Relaxed structures from a DFT study of Se on N's site at the extrinsic stacking fault on (0001) in GaN (P63mc)

They can include metastable forms and reference structures, such as a clean host or a free molecule. Learned potentials proposed many of the starting structures, and made any amorphous part.

A guest at one site (Ga132N131Se, charge +1), relaxed in r2SCAN:
264
Lattice="9.551 -5.5143 0 0 11.0286 0 0 0 28.5262" pbc="T T T"
N 7.955 -2.755 1.933
N 3.184 -0.002 1.942
N 6.371 -0.002 1.929
N 9.547 0.002 1.933
N 1.59 2.758 1.942
N 4.777 2.758 1.942
N 7.964 2.76 1.933
N 3.184 5.518 1.929
N 6.372 5.516 1.933
N 9.548 5.512 1.929
N 1.592 8.266 1.933
N 4.776 8.266 1.933
Ga 6.368 -3.676 2.568
Ga 9.542 -3.681 2.554
Ga 4.784 -0.925 2.554
Ga 7.96 -0.919 2.569
Ga 3.184 1.838 2.564
Ga 6.377 1.833 2.554
Ga 1.591 4.606 2.554
Ga 4.777 4.606 2.554
Ga 7.959 4.595 2.569
Ga 0 7.352 2.568
Ga 3.184 7.352 2.569
Ga 1.583 10.103 2.554
N 6.368 -3.676 4.526
N 9.533 -3.684 4.508
N 4.792 -0.932 4.508
N 7.958 -0.919 4.528
N 3.184 1.838 4.541
N 6.386 1.83 4.508
N 1.589 4.615 4.508
N 4.779 4.615 4.508
N 7.961 4.596 4.528
N 0 7.352 4.526
N 3.184 7.351 4.528
N 1.576 10.097 4.508
Ga 3.184 -0.045 5.092
Ga 1.553 2.779 5.092
Ga 4.815 2.779 5.092
Ga 7.953 -2.755 5.159
Ga 0 0 5.16
Ga 6.367 0 5.16
Ga 9.546 0.004 5.159
Ga 7.966 2.759 5.159
Ga 3.184 5.514 5.16
Ga 6.373 5.519 5.159
Ga 1.591 8.264 5.159
Ga 4.777 8.264 5.159
N 3.184 -0.049 7.048
N 1.55 2.781 7.048
N 4.818 2.781 7.048
N 7.954 -2.752 7.118
N 0.011 0.006 7.127
N 6.357 0.006 7.127
N 9.544 0.002 7.118
N 7.965 2.762 7.118
N 3.184 5.502 7.127
N 6.375 5.516 7.118
N 1.594 8.264 7.118
N 4.774 8.264 7.118
Ga 3.184 1.838 7.351
Ga 6.368 -3.676 7.75
Ga 9.543 -3.668 7.753
Ga 4.773 -0.931 7.753
Ga 7.953 -0.916 7.758
Ga 6.376 1.846 7.753
Ga 1.581 4.598 7.753
Ga 4.787 4.598 7.753
Ga 7.966 4.599 7.758
Ga 3.184 7.345 7.758
Ga 0 7.352 7.75
Ga 1.595 10.098 7.753
N 6.368 -3.676 9.707
N 9.482 -3.666 9.721
N 4.802 -0.985 9.721
N 7.943 -0.91 9.718
Se 3.184 1.838 9.696
N 6.438 1.848 9.721
N 7.976 4.604 9.718
N 1.548 4.65 9.721
N 4.82 4.65 9.721
N 3.184 7.333 9.718
N 0 7.352 9.707
N 1.566 10.044 9.721
Ga 7.903 -2.736 10.371
Ga 0.008 0.004 10.369
Ga 6.36 0.004 10.369
Ga 9.505 0.038 10.371
Ga 8.016 2.778 10.371
Ga 3.184 5.505 10.369
Ga 6.414 5.552 10.371
Ga 1.582 8.212 10.371
Ga 4.786 8.212 10.371
Ga 3.184 -0.332 10.498
Ga 1.305 2.923 10.498
Ga 5.063 2.923 10.498
N 7.948 -2.747 12.325
N 0.007 0.004 12.318
N 6.361 0.004 12.318
N 9.537 0.004 12.325
N 7.971 2.767 12.325
N 3.184 5.506 12.318
N 6.382 5.519 12.325
N 1.595 8.257 12.325
N 4.773 8.257 12.325
N 3.184 -0.045 12.39
N 1.553 2.779 12.39
N 4.815 2.779 12.39
Ga 7.968 -4.585 12.978
Ga 6.354 -1.836 12.978
Ga 9.508 -1.813 13.03
Ga 1.584 0.914 12.991
Ga 4.784 0.914 12.991
Ga 7.951 0.929 12.978
Ga 3.184 3.685 12.99
Ga 6.411 3.701 13.03
Ga 1.588 6.42 12.978
Ga 4.78 6.42 12.978
Ga 3.184 9.14 13.03
Ga 0.014 9.193 12.978
N 7.964 -4.592 14.923
N 6.362 -1.836 14.923
N 1.592 0.919 14.931
N 4.776 0.919 14.931
N 7.955 0.923 14.923
N 3.184 3.676 14.931
N 1.591 6.427 14.923
N 4.777 6.427 14.923
N 0.006 9.193 14.923
N 9.537 -1.83 14.956
N 6.382 3.684 14.956
N 3.184 9.174 14.956
Ga 6.368 -3.676 15.571
Ga 1.593 -0.92 15.584
Ga 4.775 -0.92 15.584
Ga 7.945 -0.911 15.588
Ga 0 1.839 15.584
Ga 3.184 1.838 15.581
Ga 6.368 1.839 15.584
Ga 1.591 4.595 15.584
Ga 4.777 4.595 15.584
Ga 7.974 4.603 15.588
Ga 3.184 7.336 15.588
Ga 0 7.352 15.571
N 6.368 -3.676 17.516
N 1.592 -0.919 17.525
N 4.776 -0.919 17.525
N 7.954 -0.916 17.527
N 0 1.838 17.525
N 3.184 1.838 17.523
N 6.368 1.838 17.525
N 1.592 4.595 17.525
N 4.776 4.595 17.525
N 7.965 4.598 17.527
N 3.184 7.346 17.527
N 0 7.352 17.516
Ga 7.958 -2.757 18.169
Ga 0.003 0.001 18.176
Ga 3.184 0 18.172
Ga 6.365 0.001 18.176
Ga 1.592 2.757 18.172
Ga 4.776 2.757 18.172
Ga 7.961 2.757 18.169
Ga -0.001 5.515 18.169
Ga 3.184 5.511 18.176
Ga 6.369 5.515 18.169
Ga 1.592 8.27 18.169
Ga 4.776 8.27 18.169
N 4.776 -2.758 20.113
N 7.959 -2.757 20.113
N 0.001 0 20.117
N 3.184 0 20.115
N 6.367 0 20.117
N 1.592 2.757 20.115
N 4.776 2.757 20.115
N 7.96 2.757 20.113
N 0 5.514 20.113
N 3.184 5.513 20.117
N 6.368 5.514 20.113
N 1.592 8.271 20.113
Ga 6.368 -3.676 20.755
Ga 1.593 -0.92 20.756
Ga 4.775 -0.92 20.756
Ga 7.959 -0.919 20.755
Ga 0 1.839 20.756
Ga 3.184 1.838 20.757
Ga 6.368 1.839 20.756
Ga 1.591 4.595 20.756
Ga 4.777 4.595 20.756
Ga 7.96 4.595 20.755
Ga 0 7.352 20.755
Ga 3.184 7.352 20.755
N 6.368 -3.676 22.701
N 1.593 -0.919 22.702
N 4.775 -0.919 22.702
N 7.959 -0.919 22.701
N 0 1.838 22.702
N 3.184 1.838 22.703
N 6.367 1.838 22.702
N 1.592 4.595 22.702
N 4.776 4.595 22.702
N 7.96 4.595 22.701
N 0 7.352 22.701
N 3.184 7.352 22.701
Ga 4.776 -2.757 23.339
Ga 7.959 -2.757 23.339
Ga 0.001 0 23.34
Ga 3.184 0 23.341
Ga 6.367 0 23.34
Ga 1.592 2.757 23.341
Ga 4.776 2.757 23.341
Ga 7.959 2.757 23.339
Ga 0 5.514 23.339
Ga 3.184 5.514 23.34
Ga 6.368 5.514 23.339
Ga 1.592 8.271 23.339
N 4.776 -2.757 25.288
N 7.96 -2.758 25.288
N 0.001 0 25.289
N 3.184 0 25.29
N 6.367 0 25.289
N 1.592 2.757 25.29
N 4.775 2.757 25.29
N 7.959 2.757 25.288
N 0.001 5.514 25.288
N 3.184 5.513 25.289
N 6.367 5.514 25.288
N 1.592 8.272 25.288
Ga 6.368 -3.676 25.922
Ga 1.592 -0.92 25.924
Ga 4.775 -0.92 25.924
Ga 7.96 -0.919 25.921
Ga 0 1.838 25.924
Ga 3.184 1.838 25.926
Ga 6.368 1.838 25.924
Ga 1.592 4.595 25.924
Ga 4.776 4.595 25.924
Ga 7.959 4.595 25.921
Ga 0 7.352 25.922
Ga 3.184 7.352 25.921
N 6.368 -3.676 27.873
N 1.593 -0.92 27.876
N 4.775 -0.92 27.876
N 7.96 -0.919 27.871
N 0 1.839 27.876
N 3.184 1.838 27.879
N 6.368 1.839 27.876
N 1.591 4.595 27.876
N 4.777 4.595 27.876
N 7.959 4.595 27.871
N 0 7.352 27.873
N 3.184 7.353 27.871
Ga 7.957 -2.756 28.505
Ga 3.184 -0.001 28.509
Ga 6.369 -0.001 28.502
Ga 9.549 0.001 28.505
Ga 1.592 2.757 28.509
Ga 4.776 2.757 28.509
Ga 7.962 2.758 28.505
Ga 3.184 5.516 28.502
Ga 6.37 5.515 28.505
Ga 9.55 5.513 28.502
Ga 1.592 8.269 28.505
Ga 4.776 8.269 28.505

A guest at one site (Ga132N131Se, charge +1), relaxed in r2SCAN:
264
Lattice="9.551 -5.5143 0 0 11.0286 0 0 0 28.5262" pbc="T T T"
N 4.792 -2.766 1.944
N 7.932 -2.692 1.941
Se 0.001 0 1.898
N 3.255 -0.008 1.941
N 6.368 0 1.926
N 4.761 2.748 1.944
N 7.918 2.701 1.941
N 1.621 2.822 1.941
N 0.001 5.532 1.944
N 3.185 5.514 1.926
N 6.298 5.507 1.941
N 1.635 8.215 1.941
Ga 6.376 -3.681 2.6
Ga 4.833 -0.936 2.594
Ga 7.946 -0.862 2.594
Ga 3.177 1.834 2.6
Ga 6.326 1.798 2.594
Ga 4.72 4.579 2.594
Ga 1.607 4.653 2.594
Ga 3.227 7.312 2.594
Ga 0.001 7.362 2.6
Ga 1.88 -1.085 2.713
Ga 0.001 2.169 2.713
Ga 7.673 4.43 2.713
N 6.374 -3.679 4.55
N 4.784 -0.922 4.546
N 7.959 -0.911 4.546
N 3.18 1.835 4.55
N 6.362 1.833 4.545
N 1.594 4.603 4.546
N 4.769 4.592 4.545
N 3.191 7.347 4.545
N 0.001 7.358 4.55
N 1.63 -0.94 4.603
N 0.001 1.88 4.603
N 7.924 4.574 4.602
Ga 4.778 -2.758 5.201
Ga 7.938 -2.738 5.232
Ga 0.001 0 5.178
Ga 3.213 0.01 5.232
Ga 6.369 0 5.208
Ga 7.955 2.728 5.232
Ga 1.615 2.776 5.232
Ga 4.776 2.756 5.201
Ga 0.001 5.516 5.201
Ga 3.185 5.514 5.208
Ga 6.341 5.524 5.232
Ga 1.598 8.243 5.232
N 4.776 -2.757 7.145
N 0.001 0 7.125
N 6.369 0 7.149
N 4.778 2.757 7.145
N 0.001 5.513 7.145
N 3.185 5.514 7.149
N 7.954 -2.753 7.162
N 3.192 0.004 7.162
N 7.96 2.749 7.162
N 1.6 2.761 7.162
N 6.362 5.518 7.162
N 1.594 8.263 7.162
Ga 6.363 -3.673 7.808
Ga 1.592 -0.919 7.791
Ga 4.781 -0.922 7.804
Ga 7.961 -0.914 7.804
Ga 0.001 1.837 7.791
Ga 3.191 1.841 7.808
Ga 6.364 1.836 7.804
Ga 1.593 4.6 7.804
Ga 4.773 4.592 7.804
Ga 7.961 4.595 7.791
Ga 0.001 7.346 7.808
Ga 3.19 7.35 7.804
N 6.368 -3.676 9.746
N 1.592 -0.919 9.734
N 4.778 -0.921 9.743
N 7.961 -0.918 9.743
N 0.001 1.836 9.734
N 3.186 1.838 9.746
N 6.367 1.837 9.743
N 1.593 4.597 9.743
N 4.775 4.593 9.743
N 7.962 4.595 9.734
N 0.001 7.351 9.746
N 3.187 7.351 9.743
Ga 4.777 -2.758 10.389
Ga 7.962 -2.758 10.383
Ga 0.001 -0.001 10.381
Ga 3.184 -0.002 10.383
Ga 6.369 -0.001 10.388
Ga 1.592 2.757 10.383
Ga 4.777 2.757 10.389
Ga 7.96 2.758 10.383
Ga 0.001 5.514 10.389
Ga 3.185 5.514 10.388
Ga 6.369 5.513 10.383
Ga 1.594 8.272 10.383
N 4.777 -2.758 12.333
N 7.961 -2.758 12.328
N 0.001 -0.001 12.326
N 3.184 -0.001 12.328
N 6.368 -0.001 12.331
N 1.592 2.756 12.328
N 4.776 2.756 12.333
N 7.96 2.757 12.328
N 0.001 5.514 12.333
N 3.185 5.514 12.331
N 6.369 5.513 12.328
N 1.593 8.272 12.328
Ga 7.96 -4.596 12.971
Ga 3.184 -1.839 12.973
Ga 6.369 -1.839 12.973
Ga 1.592 0.918 12.971
Ga 4.776 0.918 12.973
Ga 7.96 0.919 12.973
Ga 0.001 3.675 12.973
Ga 3.184 3.675 12.973
Ga 6.369 3.676 12.973
Ga 1.593 6.434 12.973
Ga 4.777 6.432 12.973
Ga 0.001 9.19 12.971
N 7.96 -4.596 14.919
N 3.184 -1.839 14.92
N 6.368 -1.839 14.92
N 1.592 0.918 14.919
N 4.776 0.918 14.92
N 7.96 0.919 14.92
N 0.001 3.675 14.92
N 3.184 3.675 14.92
N 6.368 3.676 14.92
N 1.592 6.433 14.92
N 4.776 6.433 14.92
N 0.001 9.19 14.919
Ga 6.368 -3.677 15.559
Ga 1.592 -0.92 15.559
Ga 4.776 -0.92 15.558
Ga 7.96 -0.92 15.558
Ga 0 1.837 15.559
Ga 3.184 1.837 15.559
Ga 6.368 1.837 15.558
Ga 1.592 4.594 15.558
Ga 4.776 4.594 15.558
Ga 7.96 4.595 15.559
Ga 0 7.352 15.559
Ga 3.184 7.352 15.558
N 6.368 -3.677 17.509
N 1.591 -0.919 17.51
N 4.775 -0.919 17.508
N 7.959 -0.92 17.508
N 0 1.837 17.51
N 3.183 1.837 17.509
N 6.368 1.838 17.508
N 1.592 4.594 17.508
N 4.776 4.595 17.508
N 7.96 4.595 17.51
N 0 7.352 17.509
N 3.183 7.352 17.508
Ga 4.775 -2.758 18.144
Ga 7.96 -2.758 18.146
Ga 0 -0.001 18.148
Ga 3.184 -0.001 18.146
Ga 6.367 -0.001 18.144
Ga 1.591 2.757 18.146
Ga 4.776 2.757 18.144
Ga 7.959 2.757 18.146
Ga 0 5.513 18.144
Ga 3.184 5.514 18.144
Ga 6.367 5.513 18.146
Ga 1.592 8.271 18.146
N 4.775 -2.757 20.093
N 7.96 -2.757 20.098
N 0 0 20.101
N 3.184 -0.001 20.098
N 6.367 0 20.095
N 1.591 2.757 20.098
N 4.776 2.757 20.093
N 7.958 2.757 20.098
N 0 5.513 20.093
N 3.183 5.514 20.095
N 6.367 5.513 20.098
N 1.593 8.271 20.098
Ga 6.366 -3.676 20.724
Ga 1.592 -0.92 20.731
Ga 4.777 -0.921 20.727
Ga 7.959 -0.917 20.727
Ga 0 1.838 20.731
Ga 3.185 1.839 20.724
Ga 6.365 1.837 20.727
Ga 1.591 4.598 20.727
Ga 4.773 4.593 20.727
Ga 7.959 4.595 20.731
Ga 0 7.35 20.724
Ga 3.186 7.351 20.727
N 6.363 -3.674 22.676
N 1.593 -0.92 22.69
N 4.78 -0.922 22.68
N 7.959 -0.914 22.68
N 0 1.84 22.69
N 3.187 1.84 22.676
N 6.363 1.836 22.68
N 1.592 4.6 22.68
N 4.771 4.593 22.68
N 7.957 4.594 22.69
N 0 7.348 22.676
N 3.188 7.35 22.68
Ga 4.775 -2.757 23.316
Ga 7.95 -2.751 23.301
Ga 0 0 23.312
Ga 3.194 0.005 23.301
Ga 6.367 0 23.316
Ga 7.958 2.746 23.301
Ga 1.601 2.763 23.301
Ga 4.776 2.757 23.316
Ga 0 5.514 23.316
Ga 3.184 5.514 23.316
Ga 6.357 5.519 23.301
Ga 1.593 8.26 23.301
N 4.776 -2.758 25.275
N 7.943 -2.744 25.255
N 0 0 25.289
N 3.203 0.008 25.255
N 6.367 0 25.274
N 7.956 2.736 25.255
N 1.609 2.77 25.255
N 4.775 2.757 25.275
N 0 5.515 25.275
N 3.184 5.514 25.274
N 6.348 5.522 25.255
N 1.595 8.251 25.255
Ga 1.633 -0.942 25.837
Ga 0 1.885 25.837
Ga 7.919 4.572 25.837
Ga 6.367 -3.676 25.907
Ga 4.782 -0.922 25.907
Ga 7.958 -0.912 25.907
Ga 3.184 1.838 25.907
Ga 6.362 1.834 25.907
Ga 1.593 4.603 25.907
Ga 4.769 4.593 25.907
Ga 3.19 7.348 25.907
Ga 0 7.352 25.907
N 1.636 -0.944 27.792
N 0 1.889 27.792
N 7.916 4.57 27.792
N 6.377 -3.681 27.874
N 4.781 -0.925 27.866
N 7.962 -0.911 27.866
N 3.175 1.833 27.874
N 6.36 1.837 27.866
N 1.59 4.603 27.866
N 4.771 4.589 27.866
N 0.001 7.363 27.874
N 3.192 7.351 27.866
Ga 0 0 28.084
Ga 4.782 -2.761 28.509
Ga 7.961 -2.746 28.5
Ga 3.193 -0.007 28.5
Ga 6.368 0 28.497
Ga 1.591 2.768 28.5
Ga 4.77 2.754 28.509
Ga 7.95 2.753 28.5
Ga 0.001 5.522 28.509
Ga 3.184 5.514 28.497
Ga 6.359 5.508 28.5
Ga 1.603 8.268 28.5

A guest at one site (Ga132N131Se, charge +1), relaxed in r2SCAN:
264
Lattice="9.551 -5.5143 0 0 11.0286 0 0 0 28.5262" pbc="T T T"
Ga 7.903 -2.74 0.001
Ga 0.008 0.005 0.008
Ga 6.359 0.005 0.008
Ga 9.508 0.041 0.001
Ga 8.016 2.774 0.001
Ga 3.184 5.505 0.008
Ga 6.41 5.555 0.001
Ga 1.578 8.214 0.001
Ga 4.789 8.214 0.001
Ga 3.184 -0.331 0.121
Ga 1.305 2.923 0.121
Ga 5.062 2.923 0.121
N 7.952 -2.754 1.953
N 0.005 0.003 1.957
N 3.184 -0.042 2.01
N 6.362 0.003 1.957
N 9.545 0.005 1.953
N 1.555 2.778 2.01
N 4.812 2.778 2.01
N 7.967 2.76 1.953
N 3.184 5.509 1.957
N 6.374 5.519 1.953
N 1.591 8.263 1.953
N 4.777 8.263 1.953
Ga 6.367 -3.676 2.615
Ga 9.523 -3.686 2.639
Ga 4.798 -0.938 2.639
Ga 7.958 -0.918 2.609
Ga 3.184 1.838 2.585
Ga 6.395 1.828 2.639
Ga 1.587 4.624 2.639
Ga 4.781 4.624 2.639
Ga 7.96 4.596 2.609
Ga 0 7.352 2.615
Ga 3.184 7.351 2.609
Ga 1.57 10.091 2.639
N 3.184 1.838 4.532
N 6.367 -3.676 4.556
N 9.544 -3.68 4.569
N 4.782 -0.923 4.569
N 7.96 -0.919 4.552
N 6.375 1.834 4.57
N 1.592 4.604 4.569
N 4.776 4.604 4.569
N 7.958 4.595 4.552
N 0 7.352 4.556
N 3.184 7.354 4.552
N 1.585 10.105 4.569
Ga 7.955 -2.754 5.211
Ga 3.184 0.001 5.198
Ga 6.373 -0.003 5.215
Ga 9.546 0.002 5.211
Ga 1.593 2.757 5.198
Ga 4.775 2.757 5.198
Ga 7.963 2.76 5.211
Ga 3.184 5.521 5.215
Ga 6.372 5.517 5.211
Ga 9.546 5.511 5.215
Ga 1.592 8.266 5.211
Ga 4.775 8.266 5.211
N 7.958 -2.756 7.15
N 3.184 0.001 7.141
N 9.549 0.001 7.15
N 1.593 2.757 7.141
N 4.774 2.757 7.141
N 7.961 2.759 7.15
N 6.369 5.515 7.15
N 1.592 8.27 7.15
N 4.775 8.27 7.15
N 6.368 -0.001 7.153
N 3.184 5.516 7.153
N 9.55 5.514 7.153
Ga 6.367 -3.676 7.796
Ga 1.593 -0.919 7.792
Ga 4.774 -0.919 7.792
Ga 7.959 -0.919 7.798
Ga 0.001 1.839 7.792
Ga 3.184 1.838 7.79
Ga 6.367 1.839 7.792
Ga 1.591 4.594 7.792
Ga 4.776 4.594 7.792
Ga 7.959 4.595 7.798
Ga 0 7.352 7.796
Ga 3.184 7.352 7.798
N 6.367 -3.676 9.738
N 1.593 -0.919 9.735
N 4.775 -0.919 9.735
N 7.959 -0.919 9.739
N 0 1.839 9.735
N 3.184 1.838 9.734
N 6.367 1.839 9.735
N 1.591 4.595 9.735
N 4.776 4.595 9.735
N 7.959 4.595 9.739
N 0 7.353 9.738
N 3.184 7.352 9.739
Ga 4.775 -2.756 10.377
Ga 7.96 -2.757 10.377
Ga 0.001 0.001 10.376
Ga 3.184 0.001 10.376
Ga 6.366 0.001 10.376
Ga 1.592 2.757 10.376
Ga 4.775 2.757 10.376
Ga 7.959 2.757 10.377
Ga 0 5.514 10.377
Ga 3.184 5.513 10.376
Ga 6.367 5.514 10.377
Ga 1.592 8.272 10.377
N 4.775 -2.757 12.324
N 7.959 -2.757 12.324
N 0.001 0 12.324
N 3.184 0.001 12.324
N 6.367 0 12.324
N 1.592 2.757 12.324
N 4.775 2.757 12.324
N 7.959 2.757 12.324
N 0 5.514 12.324
N 3.184 5.514 12.324
N 6.367 5.514 12.324
N 1.592 8.272 12.324
Ga 7.959 -4.595 12.963
Ga 3.184 -1.838 12.963
Ga 6.367 -1.838 12.963
Ga 1.592 0.919 12.964
Ga 4.775 0.919 12.964
Ga 7.959 0.919 12.963
Ga 0 3.676 12.963
Ga 3.184 3.676 12.964
Ga 6.367 3.676 12.963
Ga 1.592 6.433 12.963
Ga 4.775 6.433 12.963
Ga 0 9.191 12.963
N 7.96 -4.595 14.913
N 3.184 -1.838 14.913
N 6.367 -1.838 14.913
N 1.592 0.919 14.915
N 4.775 0.919 14.915
N 7.958 0.919 14.913
N 0 3.676 14.913
N 3.184 3.676 14.915
N 6.367 3.676 14.913
N 1.592 6.433 14.913
N 4.775 6.433 14.913
N 0 9.191 14.913
Ga 6.367 -3.676 15.547
Ga 1.592 -0.919 15.55
Ga 4.775 -0.919 15.55
Ga 7.959 -0.919 15.547
Ga 0 1.839 15.55
Ga 6.367 1.839 15.55
Ga 1.591 4.595 15.55
Ga 4.776 4.595 15.55
Ga 7.959 4.595 15.547
Ga 0 7.352 15.547
Ga 3.183 7.353 15.547
Ga 3.183 1.838 15.552
N 6.367 -3.676 17.5
N 1.592 -0.92 17.504
N 4.775 -0.92 17.504
N 7.959 -0.919 17.499
N 0 1.839 17.504
N 3.184 1.838 17.507
N 6.367 1.839 17.504
N 1.591 4.595 17.504
N 4.776 4.595 17.504
N 7.959 4.595 17.499
N 0 7.352 17.5
N 3.184 7.353 17.499
Ga 7.957 -2.756 18.135
Ga 3.184 -0.001 18.139
Ga 6.369 -0.001 18.132
Ga 9.548 0.001 18.135
Ga 1.591 2.757 18.139
Ga 4.776 2.757 18.139
Ga 7.961 2.759 18.135
Ga 3.184 5.516 18.132
Ga 6.37 5.515 18.135
Ga 9.549 5.513 18.132
Ga 1.592 8.269 18.135
Ga 4.775 8.269 18.135
N 7.955 -2.755 20.088
N 3.184 -0.002 20.098
N 6.371 -0.002 20.084
N 9.546 0.002 20.088
N 1.59 2.758 20.098
N 4.777 2.758 20.098
N 7.963 2.76 20.088
N 3.184 5.519 20.084
N 6.372 5.517 20.088
N 9.547 5.512 20.084
N 1.592 8.266 20.088
N 4.775 8.266 20.088
Ga 6.367 -3.676 20.724
Ga 9.541 -3.681 20.709
Ga 4.784 -0.925 20.709
Ga 7.959 -0.919 20.724
Ga 3.184 1.838 20.72
Ga 6.377 1.833 20.709
Ga 1.591 4.606 20.709
Ga 4.776 4.606 20.709
Ga 7.959 4.595 20.724
Ga 0 7.352 20.724
Ga 3.184 7.353 20.724
Ga 1.583 10.103 20.709
N 6.367 -3.676 22.682
N 9.531 -3.684 22.663
N 4.792 -0.932 22.663
N 7.958 -0.919 22.683
N 3.184 1.838 22.697
N 6.387 1.83 22.663
N 1.589 4.616 22.663
N 4.778 4.616 22.663
N 7.96 4.596 22.683
N 0 7.352 22.682
N 3.184 7.352 22.683
N 1.575 10.097 22.663
Ga 3.184 -0.047 23.245
Ga 1.551 2.781 23.245
Ga 4.816 2.781 23.245
Ga 7.952 -2.754 23.315
Ga -0.001 0 23.315
Ga 6.368 0 23.315
Ga 9.545 0.004 23.315
Ga 7.966 2.76 23.315
Ga 3.184 5.515 23.315
Ga 6.373 5.519 23.315
Ga 1.591 8.264 23.315
Ga 4.776 8.264 23.315
N 3.184 -0.05 25.2
N 1.548 2.782 25.2
N 4.819 2.782 25.2
N 7.954 -2.751 25.274
N 0.009 0.005 25.282
N 6.358 0.005 25.282
N 9.543 0.001 25.274
N 7.964 2.763 25.274
N 3.184 5.504 25.282
N 6.375 5.516 25.274
N 1.594 8.264 25.274
N 4.773 8.264 25.274
Ga 3.184 1.838 25.491
Ga 6.367 -3.676 25.904
Ga 9.542 -3.669 25.907
Ga 4.774 -0.93 25.907
Ga 7.953 -0.915 25.917
Ga 6.376 1.845 25.907
Ga 1.582 4.599 25.907
Ga 4.786 4.599 25.907
Ga 7.965 4.599 25.917
Ga 3.184 7.345 25.917
Ga 0 7.352 25.904
Ga 1.593 10.099 25.907
Se 3.184 1.838 27.832
N 6.367 -3.676 27.859
N 9.481 -3.668 27.875
N 4.804 -0.984 27.875
N 7.944 -0.91 27.878
N 6.437 1.846 27.875
N 7.974 4.604 27.878
N 1.55 4.652 27.875
N 4.817 4.652 27.875
N 3.184 7.335 27.878
N 0 7.352 27.859
N 1.564 10.045 27.875
